Relaxed surfaces of MgB2C2 (Cmce)

Miller indices refer to the conventional cell with roughly a = 10.9 Å, b = 9.4 Å, c = 7.4 Å. A slab's termination, or an adsorbate's site, needn't be the most stable one. Unless it was free, the lattice is the bulk crystal's, which may come from another functional.

A (001) slab with H added as an adsorbate (32 B, 32 C, 1 H and 16 Mg atoms), relaxed in r2SCAN with the first 42 atoms held:
81
Lattice="7.199 0 0 -1.0246 7.1257 0 0 0 29.3058" pbc="T T F"
Mg 6.055 0.819 6.112
Mg 1.657 1.884 6.087
C 0.01 2.115 7.636
C 2.062 0.343 7.724
B 0.511 0.569 7.731
C 4.647 1.243 7.758
B 3.108 1.494 7.802
B 5.667 2.448 7.762
B 1.005 3.341 7.785
C 0.521 4.81 7.809
B 6.193 5.069 7.824
B 1.544 5.984 7.779
C 5.638 6.553 7.807
C 2.563 2.999 7.939
B 3.605 4.202 7.938
B 4.085 6.854 7.891
C 5.15 3.908 8.004
C 3.076 5.682 8.031
Mg 1.372 1.575 9.632
Mg 4.344 2.499 9.663
Mg 1.816 4.671 9.666
Mg 4.811 5.539 9.739
C 3.04 1.433 11.349
B 2.55 2.937 11.357
C 0.993 3.207 11.362
C 3.584 4.129 11.411
B 2.041 0.225 11.518
B 4.57 1.111 11.529
B -0.06 2.045 11.511
C 5.602 2.304 11.532
B 5.127 3.789 11.58
B 0.458 4.675 11.556
B 3.027 5.607 11.584
C 1.491 5.866 11.56
C 0.498 0.567 11.705
C 6.127 4.994 11.743
B 5.635 6.495 11.733
C 4.08 6.768 11.729
Mg 1.723 1.995 13.329
Mg 5.948 1.079 13.395
Mg 0.226 6.047 13.41
Mg 4.452 5.131 13.477
C 2.09 0.358 15.081
B 0.536 0.632 15.077
C 0.045 2.132 15.066
C 5.673 6.558 15.096
C 4.68 1.26 15.248
B 3.143 1.518 15.227
B 5.713 2.451 15.25
B 1.044 3.338 15.232
C 0.569 4.823 15.276
B 6.231 5.08 15.29
B 1.6 6.016 15.28
B 4.13 6.902 15.288
C 2.586 2.997 15.403
C 5.177 3.919 15.438
B 3.62 4.189 15.451
C 3.131 5.695 15.464
Mg 1.359 1.607 17.076
Mg 4.347 2.452 17.139
Mg 1.834 4.646 17.153
Mg 4.8 5.548 17.161
C 3.094 1.483 18.799
C 1.019 3.257 18.813
B 2.084 0.309 18.94
B 2.558 2.954 18.896
C 3.597 4.164 18.896
C 0.529 0.616 19.004
B 4.624 1.177 19.042
B -0.024 2.094 18.989
C 5.648 2.357 18.992
B 5.164 3.824 18.98
B 0.491 4.718 19.009
C 6.154 5.06 19.044
B 3.056 5.665 19.035
B 5.656 6.592 19.008
C 1.519 5.922 19.078
C 4.108 6.823 19.088
Mg 4.617 5.293 20.66
Mg 0.025 6.319 20.651
H 5.913 5.828 21.942

A (001) slab with H added as an adsorbate (32 B, 32 C, 1 H and 16 Mg atoms), relaxed in r2SCAN with the first 42 atoms held:
81
Lattice="7.199 0 0 -1.0246 7.1257 0 0 0 29.3058" pbc="T T F"
Mg 6.055 0.819 6.112
Mg 1.657 1.884 6.087
C 0.01 2.115 7.636
C 2.062 0.343 7.724
B 0.511 0.569 7.731
C 4.647 1.243 7.758
B 3.108 1.494 7.802
B 5.667 2.448 7.762
B 1.005 3.341 7.785
C 0.521 4.81 7.809
B 6.193 5.069 7.824
B 1.544 5.984 7.779
C 5.638 6.553 7.807
C 2.563 2.999 7.939
B 3.605 4.202 7.938
B 4.085 6.854 7.891
C 5.15 3.908 8.004
C 3.076 5.682 8.031
Mg 1.372 1.575 9.632
Mg 4.344 2.499 9.663
Mg 1.816 4.671 9.666
Mg 4.811 5.539 9.739
C 3.04 1.433 11.349
B 2.55 2.937 11.357
C 0.993 3.207 11.362
C 3.584 4.129 11.411
B 2.041 0.225 11.518
B 4.57 1.111 11.529
B -0.06 2.045 11.511
C 5.602 2.304 11.532
B 5.127 3.789 11.58
B 0.458 4.675 11.556
B 3.027 5.607 11.584
C 1.491 5.866 11.56
C 0.498 0.567 11.705
C 6.127 4.994 11.743
B 5.635 6.495 11.733
C 4.08 6.768 11.729
Mg 1.723 1.995 13.329
Mg 5.948 1.079 13.395
Mg 0.226 6.047 13.41
Mg 4.452 5.131 13.477
C 2.103 0.354 15.065
B 0.546 0.626 15.069
C 0.055 2.127 15.068
C 5.683 6.554 15.1
B 3.155 1.515 15.221
B 1.054 3.334 15.221
C 4.692 1.255 15.268
B 5.726 2.445 15.272
C 0.579 4.818 15.264
B 6.242 5.076 15.299
B 1.612 6.011 15.264
B 4.14 6.897 15.291
C 2.598 2.993 15.392
B 3.63 4.185 15.45
C 5.189 3.914 15.47
C 3.141 5.687 15.452
Mg 1.383 1.581 17.049
Mg 4.336 2.47 17.149
Mg 1.811 4.629 17.133
Mg 4.799 5.553 17.165
C 3.09 1.425 18.718
B 2.557 2.903 18.847
C 1.016 3.209 18.762
B 2.078 0.245 18.88
C 3.608 4.117 18.859
C 0.532 0.566 18.973
B 4.579 1.086 18.992
B 0.009 2.04 18.984
B 5.139 3.826 19.043
B 0.489 4.664 19.023
B 3.05 5.61 18.99
C 1.518 5.868 19.034
B 5.653 6.553 19.061
C 4.099 6.768 19.06
C 5.644 2.313 19.155
C 6.147 5.015 19.161
H 5.55 2.198 20.262
Mg 0.119 6.299 20.69
Mg 4.505 5.345 20.764

A (001) slab (32 B, 32 C and 16 Mg atoms), relaxed in HSE06+D4 with the first 42 atoms held:
80
Lattice="7.199 0 0 -1.0246 7.1257 0 0 0 29.3058" pbc="T T F"
Mg 6.055 0.819 6.112
Mg 1.657 1.884 6.087
C 0.01 2.115 7.636
C 2.062 0.343 7.724
B 0.511 0.569 7.731
C 4.647 1.243 7.758
B 3.108 1.494 7.802
B 5.667 2.448 7.762
B 1.005 3.341 7.785
C 0.521 4.81 7.809
B 6.193 5.069 7.824
B 1.544 5.984 7.779
C 5.638 6.553 7.807
C 2.563 2.999 7.939
B 3.605 4.202 7.938
B 4.084 6.854 7.891
C 5.15 3.908 8.004
C 3.076 5.682 8.031
Mg 1.372 1.575 9.632
Mg 4.344 2.499 9.663
Mg 1.816 4.671 9.666
Mg 4.811 5.539 9.739
C 3.04 1.433 11.349
B 2.55 2.937 11.357
C 0.993 3.207 11.362
C 3.584 4.129 11.411
B 2.041 0.225 11.518
B 4.57 1.111 11.529
B -0.06 2.045 11.511
C 5.602 2.304 11.532
B 5.127 3.789 11.58
B 0.458 4.675 11.556
B 3.027 5.607 11.584
C 1.491 5.866 11.56
C 0.498 0.567 11.705
C 6.127 4.994 11.743
B 5.635 6.495 11.733
C 4.08 6.768 11.729
Mg 1.723 1.995 13.329
Mg 5.948 1.079 13.395
Mg 0.226 6.047 13.41
Mg 4.452 5.131 13.477
C 0.046 2.131 15.046
C 2.092 0.357 15.061
B 0.538 0.631 15.059
C 5.676 6.56 15.095
C 4.682 1.26 15.217
B 3.147 1.518 15.188
B 5.715 2.451 15.223
B 1.045 3.337 15.191
C 0.571 4.822 15.249
C 2.589 2.997 15.346
B 6.233 5.08 15.275
B 1.603 6.014 15.251
B 4.131 6.902 15.264
C 5.178 3.919 15.408
B 3.621 4.188 15.405
C 3.133 5.691 15.417
Mg 1.367 1.591 17.016
Mg 4.349 2.463 17.082
Mg 1.836 4.607 17.084
Mg 4.794 5.549 17.115
C 3.108 1.438 18.697
C 1.032 3.209 18.736
B 2.1 0.263 18.83
B 2.575 2.911 18.783
C 3.62 4.12 18.778
C 0.546 0.567 18.937
B 4.635 1.129 18.937
B -0.011 2.042 18.917
C 5.663 2.307 18.926
B 5.177 3.766 18.947
B 3.071 5.62 18.9
B 0.521 4.658 18.981
C 1.54 5.877 18.96
B 5.668 6.549 19.017
C 4.119 6.776 18.996
C 6.176 4.999 19.142
Mg 4.481 5.211 20.566
Mg 0.153 6.309 20.552

A (001) slab with H added as an adsorbate (32 B, 32 C, 1 H and 16 Mg atoms), relaxed in HSE06+D4 with the first 42 atoms held:
81
Lattice="7.199 0 0 -1.0246 7.1257 0 0 0 29.3058" pbc="T T F"
Mg 6.055 0.819 6.112
Mg 1.657 1.884 6.087
C 0.01 2.115 7.636
C 2.062 0.343 7.724
B 0.511 0.569 7.731
C 4.647 1.243 7.758
B 3.108 1.494 7.802
B 5.667 2.448 7.762
B 1.005 3.341 7.785
C 0.521 4.81 7.809
B 6.193 5.069 7.824
B 1.544 5.984 7.779
C 5.638 6.553 7.807
C 2.563 2.999 7.939
B 3.605 4.202 7.938
B 4.085 6.854 7.891
C 5.15 3.908 8.004
C 3.076 5.682 8.031
Mg 1.372 1.575 9.632
Mg 4.344 2.499 9.663
Mg 1.816 4.671 9.666
Mg 4.811 5.539 9.739
C 3.04 1.433 11.349
B 2.55 2.937 11.357
C 0.993 3.207 11.362
C 3.584 4.129 11.411
B 2.041 0.225 11.518
B 4.57 1.111 11.529
B -0.06 2.045 11.511
C 5.602 2.304 11.532
B 5.127 3.789 11.58
B 0.458 4.675 11.556
B 3.027 5.607 11.584
C 1.491 5.866 11.56
C 0.498 0.567 11.705
C 6.127 4.994 11.743
B 5.635 6.495 11.733
C 4.08 6.768 11.729
Mg 1.723 1.995 13.329
Mg 5.948 1.079 13.395
Mg 0.226 6.047 13.41
Mg 4.452 5.131 13.477
C 2.09 0.356 15.064
B 0.537 0.629 15.061
C 0.046 2.128 15.051
C 5.675 6.556 15.081
C 4.681 1.257 15.222
B 3.144 1.514 15.196
B 5.713 2.449 15.226
B 1.044 3.336 15.2
C 0.571 4.82 15.248
B 6.233 5.078 15.264
B 1.602 6.013 15.251
B 4.131 6.899 15.261
C 2.588 2.994 15.359
C 5.177 3.916 15.398
B 3.62 4.185 15.406
C 3.132 5.69 15.419
Mg 1.354 1.611 17.027
Mg 4.325 2.466 17.084
Mg 1.844 4.637 17.098
Mg 4.795 5.542 17.101
C 3.095 1.485 18.749
B 2.556 2.962 18.834
C 1.021 3.257 18.766
C 3.601 4.165 18.82
B 2.079 0.312 18.867
C 0.53 0.616 18.93
B -0.024 2.099 18.927
C 5.65 2.358 18.932
B 5.161 3.834 18.901
B 0.488 4.728 18.933
B 3.056 5.672 18.948
B 5.654 6.597 18.924
B 4.621 1.182 18.971
C 6.154 5.063 18.96
C 1.517 5.923 18.994
C 4.107 6.823 18.999
Mg 4.613 5.303 20.573
Mg 0.016 6.327 20.566
H 5.903 5.838 21.85
